Relaxed structures: F-43m GaAs(110) on P-4m2 InGaSb2(100) [zincblende (110)]

4 cells of GaAs(110) on 3 of InGaSb2(100), with [1-10] along [011]; the film is strained by −2.1% and −3.6% in the plane and +1.8% along its normal. The learned potential PET-MAD placed the film on the substrate, for up to three pairs of terminations. DFT then relaxed up to 6 Å on each side of the interface, with the rest of the substrate held and the rest of the film rigid, and the same atoms of each slab alone.

The interface (48 As, 63 Ga, 15 In and 30 Sb atoms), relaxed in r2SCAN+rVV10:
156
Lattice="4.4447 6.3882 0 -8.8893 6.3882 0 0 0 60.48" pbc="T T F"
Sb -0.003 1.559 7.599
Sb -4.447 7.947 7.599
Sb -0.003 7.947 7.599
Ga -2.225 2.757 8.46
Ga -6.67 9.146 8.46
Ga -2.225 9.146 8.46
In 0.003 0.08 10.032
In -4.442 6.468 10.032
In 0.003 6.468 10.032
Sb -2.223 4.736 10.192
Sb 2.222 4.736 10.192
Sb -2.223 11.124 10.192
Sb 0 1.708 12.36
Ga -2.222 3.194 12.36
Ga 2.222 3.194 12.36
Sb -4.445 8.096 12.36
Sb 0 8.096 12.36
Ga -2.222 9.582 12.36
In 0 0 14.582
Sb -2.222 4.681 14.582
Sb 2.222 4.681 14.582
In -4.445 6.388 14.582
In 0 6.388 14.582
Sb -2.222 11.069 14.582
Sb 0 1.708 16.804
Ga -2.222 3.194 16.804
Ga 2.222 3.194 16.804
Sb -4.445 8.096 16.804
Sb 0 8.096 16.804
Ga -2.222 9.582 16.804
In 0 0 19.027
Sb -2.222 4.681 19.027
Sb 2.222 4.681 19.027
In -4.445 6.388 19.027
In 0 6.388 19.027
Sb -2.222 11.069 19.027
Sb 0 1.708 21.249
Ga -2.222 3.194 21.249
Ga 2.222 3.194 21.249
Sb -4.445 8.096 21.249
Sb 0 8.096 21.249
Ga -2.222 9.582 21.249
Sb -2.147 4.702 23.409
In -8.809 6.356 23.444
Sb 2.279 4.68 23.456
In -4.385 6.38 23.499
In 0.066 6.4 23.456
Sb -2.155 11.032 23.544
Sb 0.086 1.732 25.611
Ga -2.114 3.264 25.621
Sb 0.173 8.128 25.637
Ga -6.535 9.474 25.578
Sb -4.358 8.008 25.813
Ga -2.116 9.453 25.754
Sb -2.135 4.96 27.604
Sb 2.321 4.697 27.679
In -8.637 6.292 27.691
In 0.22 6.547 27.915
Sb -2.37 10.44 28.386
In -4.324 6.887 28.47
As 2.491 3.645 30.13
As 0.255 0.527 30.247
As -4.732 3.777 30.222
Ga -2.408 4.638 30.191
Ga -6.285 7.558 30.173
Ga -0.092 7.725 30.178
As -2.408 7.059 30.402
Ga -4.163 10.888 30.489
As -1.123 3.76 32.123
Ga 1.17 4.572 32.094
Ga -1.023 1.357 32.19
As 1.131 6.99 32.177
Ga -5.532 4.546 32.4
As -5.555 6.955 32.422
Ga -3.298 7.678 32.501
As -3.299 10.075 32.543
As -0.036 0.6 34.308
As 2.153 3.791 34.257
Ga -2.09 4.5 34.286
Ga 0.13 7.712 34.302
As -4.359 3.733 34.351
As -2.119 6.897 34.417
Ga -6.666 7.77 34.379
Ga -4.478 10.977 34.412
Ga -1.055 1.347 36.374
As -1.091 3.753 36.374
Ga -5.499 4.541 36.374
Ga 1.168 4.541 36.374
As -5.535 6.947 36.374
As 1.132 6.947 36.374
Ga -3.277 7.735 36.374
As -3.313 10.141 36.374
As 0.021 0.559 38.409
As -4.424 3.753 38.409
As 2.243 3.753 38.409
Ga -2.166 4.541 38.408
As -2.202 6.947 38.409
Ga -6.61 7.735 38.408
Ga 0.057 7.735 38.408
Ga -4.388 10.929 38.408
Ga -1.055 1.347 40.443
As -1.091 3.753 40.443
Ga -5.499 4.541 40.443
Ga 1.168 4.541 40.443
As -5.535 6.947 40.443
As 1.132 6.947 40.443
Ga -3.277 7.735 40.443
As -3.313 10.141 40.443
As 0.021 0.559 42.477
As -4.424 3.753 42.477
As 2.243 3.753 42.477
Ga -2.166 4.541 42.477
As -2.202 6.947 42.477
Ga -6.61 7.735 42.477
Ga 0.057 7.735 42.477
Ga -4.388 10.929 42.477
Ga -1.055 1.347 44.512
As -1.091 3.753 44.512
Ga -5.499 4.541 44.512
Ga 1.168 4.541 44.512
As -5.535 6.947 44.512
As 1.132 6.947 44.512
Ga -3.277 7.735 44.512
As -3.313 10.141 44.512
As 0.021 0.559 46.546
As -4.424 3.753 46.546
As 2.243 3.753 46.546
Ga -2.166 4.541 46.546
As -2.202 6.947 46.546
Ga -6.61 7.735 46.546
Ga 0.057 7.735 46.546
Ga -4.388 10.929 46.546
Ga -1.066 1.358 48.556
As -1.111 3.769 48.6
Ga -5.511 4.552 48.556
Ga 1.156 4.552 48.556
As -5.556 6.963 48.6
As 1.111 6.963 48.6
Ga -3.288 7.746 48.556
As -3.333 10.157 48.6
As 0.022 0.557 50.58
As -4.423 3.751 50.58
As 2.244 3.751 50.58
As -2.2 6.945 50.58
Ga -2.151 4.53 50.71
Ga -6.596 7.724 50.71
Ga 0.071 7.724 50.71
Ga -4.374 10.918 50.71
Ga -1.4 1.583 52.221
Ga -5.845 4.777 52.221
Ga 0.822 4.777 52.221
Ga -3.623 7.971 52.221
As -1.27 3.868 52.921
As -5.715 7.062 52.921
As 0.952 7.062 52.921
As -3.493 10.256 52.921

The strained slab of F-43m GaAs(110) alone (48 As and 48 Ga atoms), relaxed in r2SCAN+rVV10:
96
Lattice="4.4447 6.3882 0 -8.8893 6.3882 0 0 0 36" pbc="T T F"
As 0.141 0.654 6.53
As -4.303 3.848 6.53
As 2.364 3.848 6.53
As -2.081 7.043 6.53
Ga -2.211 4.758 7.233
Ga -6.655 7.952 7.233
Ga 0.012 7.952 7.233
Ga -4.433 11.146 7.233
Ga -0.741 1.314 8.742
Ga -5.186 4.508 8.742
Ga 1.481 4.508 8.742
Ga -2.963 7.702 8.742
As -0.795 3.731 8.876
As -5.24 6.925 8.876
As 1.427 6.925 8.876
As -3.018 10.12 8.876
As 0.293 0.556 10.849
As -4.152 3.75 10.849
As 2.515 3.75 10.849
As -1.93 6.944 10.849
Ga -1.882 4.533 10.906
Ga -6.327 7.727 10.906
Ga 0.34 7.727 10.906
Ga -4.105 10.921 10.906
Ga -0.761 1.327 12.914
As -0.797 3.734 12.914
Ga -5.205 4.522 12.914
Ga 1.462 4.522 12.914
As -5.241 6.928 12.914
As 1.426 6.928 12.914
Ga -2.983 7.716 12.914
As -3.019 10.122 12.914
As 0.315 0.54 14.949
As -4.13 3.734 14.949
As 2.537 3.734 14.949
Ga -1.872 4.522 14.949
As -1.908 6.928 14.949
Ga -6.316 7.716 14.949
Ga 0.351 7.716 14.949
Ga -4.094 10.91 14.949
Ga -0.761 1.327 16.983
As -0.797 3.734 16.983
Ga -5.205 4.522 16.983
Ga 1.462 4.522 16.983
As -5.241 6.928 16.983
As 1.426 6.928 16.983
Ga -2.983 7.716 16.983
As -3.019 10.122 16.983
As 0.315 0.54 19.017
As -4.13 3.734 19.017
As 2.537 3.734 19.017
Ga -1.872 4.522 19.017
As -1.908 6.928 19.017
Ga -6.316 7.716 19.017
Ga 0.351 7.716 19.017
Ga -4.094 10.91 19.017
Ga -0.761 1.327 21.052
As -0.797 3.734 21.052
Ga -5.205 4.522 21.052
Ga 1.462 4.522 21.052
As -5.241 6.928 21.052
As 1.426 6.928 21.052
Ga -2.983 7.716 21.052
As -3.019 10.122 21.052
As 0.315 0.54 23.086
As -4.13 3.734 23.086
As 2.537 3.734 23.086
Ga -1.872 4.522 23.086
As -1.908 6.928 23.086
Ga -6.316 7.716 23.086
Ga 0.351 7.716 23.086
Ga -4.094 10.91 23.086
Ga -0.772 1.338 25.096
As -0.817 3.749 25.14
Ga -5.217 4.532 25.096
Ga 1.45 4.532 25.096
As -5.262 6.943 25.14
As 1.405 6.944 25.14
Ga -2.994 7.727 25.096
As -3.039 10.138 25.14
As 0.316 0.538 27.12
As -4.129 3.732 27.12
As 2.538 3.732 27.12
As -1.906 6.926 27.12
Ga -1.857 4.511 27.25
Ga -6.302 7.705 27.25
Ga 0.365 7.705 27.25
Ga -4.08 10.899 27.25
Ga -1.106 1.564 28.761
Ga -5.551 4.758 28.761
Ga 1.116 4.758 28.761
Ga -3.329 7.952 28.761
As -0.976 3.849 29.461
As -5.421 7.043 29.461
As 1.246 7.043 29.461
As -3.199 10.237 29.461

The interface (48 As, 63 Ga, 15 In and 30 Sb atoms), relaxed in r2SCAN+rVV10:
156
Lattice="4.4447 6.3882 0 -8.8893 6.3882 0 0 0 60.48" pbc="T T F"
Sb -2.229 4.46 7.697
Sb 2.215 4.46 7.697
Sb -2.229 10.848 7.697
In -4.452 5.939 8.448
In -0.007 5.939 8.448
In -4.452 12.327 8.448
Sb 0.003 1.752 10.139
Ga -2.217 3.246 10.079
Ga 2.228 3.246 10.079
Sb -4.441 8.14 10.139
Sb 0.003 8.14 10.139
Ga -2.217 9.634 10.079
In 0 0 12.357
Sb -2.222 4.681 12.357
Sb 2.222 4.681 12.357
In -4.445 6.388 12.357
In 0 6.388 12.357
Sb -2.222 11.069 12.357
Sb 0 1.708 14.579
Ga -2.222 3.194 14.579
Ga 2.222 3.194 14.579
Sb -4.445 8.096 14.579
Sb 0 8.096 14.579
Ga -2.222 9.582 14.579
In 0 0 16.801
Sb -2.222 4.681 16.801
Sb 2.222 4.681 16.801
In -4.445 6.388 16.801
In 0 6.388 16.801
Sb -2.222 11.069 16.801
Sb 0 1.708 19.024
Ga -2.222 3.194 19.024
Ga 2.222 3.194 19.024
Sb -4.445 8.096 19.024
Sb 0 8.096 19.024
Ga -2.222 9.582 19.024
In 0 0 21.246
Sb -2.222 4.681 21.246
Sb 2.222 4.681 21.246
In -4.445 6.388 21.246
In 0 6.388 21.246
Sb -2.222 11.069 21.246
Sb -0.012 1.776 23.415
Ga -6.638 9.571 23.432
Ga -2.218 9.554 23.427
Ga -2.283 3.198 23.494
Sb -0.031 8.027 23.522
Sb -4.431 8.069 23.502
Sb -2.246 11.167 25.541
In 0.011 0.117 25.645
Sb 2.285 4.763 25.556
In -0.13 6.184 25.676
In -4.354 6.303 25.699
Sb -2.289 4.424 25.863
Ga -2.256 9.616 27.636
Sb 0.174 1.947 27.764
Sb -4.482 8.168 27.834
Ga 2.362 3.522 27.876
Sb -0.259 7.885 27.89
Ga -2.46 2.989 28.379
Ga -3.748 4.511 29.995
Ga 2.349 4.819 30.012
As -1.722 10.358 29.988
As -3.802 7.006 30.104
As -0.014 4.169 30.179
As 2.434 7.258 30.171
Ga -1.542 7.932 30.25
Ga 0.215 1.767 30.419
As -5.228 10.382 31.993
Ga -2.927 11.141 31.997
As -7.327 7.164 32.137
Ga -5.049 7.956 32.058
As -2.998 3.969 32.282
Ga 1.552 7.945 32.323
Ga -0.738 4.757 32.367
As -0.702 7.154 32.361
Ga 0.492 1.536 34.209
Ga 2.715 4.712 34.165
As -4.089 7.19 34.196
As -1.923 10.408 34.164
As 0.444 3.938 34.286
Ga -4.092 4.775 34.267
As 2.679 7.123 34.275
Ga -1.841 8.011 34.29
As -2.939 3.969 36.269
Ga -0.68 4.756 36.269
As -7.383 7.163 36.269
As -0.716 7.163 36.269
Ga -5.125 7.951 36.269
Ga 1.542 7.951 36.269
As -5.161 10.357 36.269
Ga -2.903 11.145 36.269
Ga 0.431 1.562 38.303
As 0.395 3.969 38.303
Ga -4.014 4.756 38.303
Ga 2.653 4.757 38.303
As -4.05 7.163 38.303
As 2.617 7.163 38.303
Ga -1.792 7.951 38.303
As -1.828 10.357 38.303
As -2.939 3.969 40.338
Ga -0.68 4.756 40.338
As -7.383 7.163 40.338
As -0.716 7.163 40.338
Ga -5.125 7.951 40.338
Ga 1.542 7.951 40.338
As -5.161 10.357 40.338
Ga -2.903 11.145 40.338
Ga 0.431 1.562 42.372
As 0.395 3.969 42.372
Ga -4.014 4.756 42.372
Ga 2.653 4.757 42.372
As -4.05 7.163 42.372
As 2.617 7.163 42.372
Ga -1.792 7.951 42.372
As -1.828 10.357 42.372
As -2.939 3.969 44.406
Ga -0.68 4.756 44.406
As -7.383 7.163 44.406
As -0.716 7.163 44.406
Ga -5.125 7.951 44.406
Ga 1.542 7.951 44.406
As -5.161 10.357 44.406
Ga -2.903 11.145 44.406
Ga 0.431 1.562 46.441
As 0.395 3.969 46.441
Ga -4.014 4.756 46.441
Ga 2.653 4.757 46.441
As -4.05 7.163 46.441
As 2.617 7.163 46.441
Ga -1.792 7.951 46.441
As -1.828 10.357 46.441
As -2.959 3.984 48.495
Ga -0.692 4.767 48.45
As -7.404 7.178 48.495
As -0.737 7.178 48.495
Ga -5.137 7.962 48.45
Ga 1.53 7.962 48.45
As -5.182 10.373 48.495
Ga -2.914 11.156 48.45
As 0.396 3.966 50.475
As -4.049 7.161 50.475
As 2.618 7.161 50.475
As -1.826 10.355 50.475
Ga 0.445 1.552 50.605
Ga -4 4.746 50.605
Ga 2.667 4.746 50.605
Ga -1.777 7.94 50.605
Ga -1.026 4.993 52.115
Ga -5.471 8.187 52.115
Ga 1.196 8.187 52.115
Ga -3.248 11.381 52.115
As -3.118 4.084 52.815
As -7.563 7.278 52.815
As -0.896 7.278 52.815
As -5.341 10.472 52.815
